Relaxed structures: P21/c MoO2(010) on Pm-3m SrTl(111)

1 cell of MoO2(010) on 1 of SrTl(111), with [101] along [10-1]; the film is strained by +3.3% and +1.1% in the plane and −2.8% along its normal. The learned potential PET-MAD placed the film on the substrate, for up to three pairs of terminations. DFT then relaxed up to 6 Å on each side of the interface, with the rest of the substrate held and the rest of the film rigid, and the same atoms of each slab alone.

The interface (10 Mo, 20 O, 5 Sr and 5 Tl atoms), relaxed in r2SCAN+rVV10:
40
Lattice="5.7036 0 0 -2.8518 4.9394 0 0 0 35.84" pbc="T T F"
Tl 0.01 0.013 6.741
Sr 0.007 3.298 7.545
Tl 2.859 1.649 8.499
Sr 0.001 0.002 10.052
Tl 0.002 3.298 11.204
Sr 2.833 1.653 12.166
Tl 2.819 4.922 13.539
Sr -0.001 3.249 14.968
Tl 2.901 1.473 15.368
Sr 5.567 0.068 17.109
O -1.278 3.527 17.099
O 1.284 3.027 17.163
Mo 3.08 2.229 18.164
Mo -0.175 2.679 18.463
O 1.313 1.341 19.057
O 4.344 1.246 19.289
O 2.813 3.785 19.518
O -0.129 3.955 19.783
Mo 1.147 0.045 20.651
Mo 1.549 4.827 20.74
O 2.822 0.943 21.61
O -0.124 1.115 21.733
O -1.556 3.584 21.989
O 1.395 3.396 22.095
Mo 2.947 2.365 23.005
Mo -0.245 2.54 23.087
O 1.313 1.52 24.04
O 4.24 1.354 24.127
O 2.825 3.805 24.352
O -0.121 3.983 24.475
Mo 1.178 0.054 25.36
Mo 1.523 4.866 25.421
O 2.832 0.916 26.443
O -0.128 1.091 26.525
O -1.568 3.593 26.807
O 1.385 3.489 26.901
Mo 2.842 2.325 27.673
Mo -0.231 2.465 27.787
O 1.329 1.865 28.774
O 4.111 2.356 29.109

The strained slab of P21/c MoO2(010) alone (10 Mo and 20 O atoms), relaxed in r2SCAN+rVV10:
30
Lattice="5.7036 0 0 -2.8518 4.9394 0 0 0 25.6" pbc="T T F"
O -1.48 2.751 6.856
O 1.309 2.832 6.896
Mo 2.78 2.391 8.105
Mo -0.11 2.531 8.173
O 1.27 1.265 8.844
O 4.254 1.233 8.871
O 2.768 3.735 9.353
O -0.104 3.93 9.423
Mo 1.133 0.007 10.425
Mo 1.501 4.854 10.474
O 2.8 0.95 11.338
O -0.151 1.122 11.458
O -1.562 3.574 11.741
O 1.381 3.414 11.819
Mo 2.931 2.362 12.755
Mo -0.261 2.536 12.837
O 1.297 1.517 13.79
O 4.224 1.35 13.877
O 2.809 3.801 14.101
O -0.137 3.979 14.225
Mo 1.162 0.05 15.11
Mo 1.506 4.863 15.171
O 2.815 0.912 16.193
O -0.144 1.087 16.275
O -1.585 3.589 16.557
O 1.369 3.485 16.65
Mo 2.825 2.322 17.423
Mo -0.247 2.461 17.537
O 1.312 1.862 18.523
O 4.094 2.352 18.859

The interface (10 Mo, 20 O, 5 Sr and 5 Tl atoms), relaxed in r2SCAN+rVV10:
40
Lattice="5.7036 0 0 -2.8518 4.9394 0 0 0 38.4" pbc="T T F"
Sr 2.85 1.654 7.475
Tl 0.002 0.01 8.567
Sr 0 3.296 9.773
Tl 2.852 1.648 10.913
Sr 5.702 0 12.096
Tl 0.006 3.268 13.409
Sr 2.851 1.641 14.426
Tl -0.01 0.043 15.578
Sr -0.088 3.308 17.017
Tl 2.714 1.805 18.016
O 0.752 4.61 18.864
O -0.433 1.94 19.016
Mo 1.038 3.05 20.1
Mo 4.978 0.337 20.199
O 1.007 1.039 20.987
O 2.601 3.578 21.172
O -0.304 3.508 21.404
O 3.815 1.058 21.489
Mo 2.136 0.236 22.452
Mo 3.867 2.948 22.534
O 2.187 2.092 23.429
O -2.266 4.583 23.554
O 0.58 4.579 23.781
O -0.657 2.091 23.892
Mo 1.019 2.93 24.808
Mo 4.975 0.253 24.891
O 0.934 1.092 25.843
O 2.542 3.544 25.93
O -0.288 3.544 26.155
O 3.788 1.082 26.279
Mo 2.136 0.242 27.163
Mo 3.845 2.947 27.224
O 2.217 2.105 28.247
O -2.266 4.569 28.328
O 0.55 4.572 28.611
O -0.734 2.139 28.704
Mo 1.001 2.818 29.477
Mo 5.047 0.227 29.59
O 0.643 1.278 30.577
O 1.609 3.933 30.912
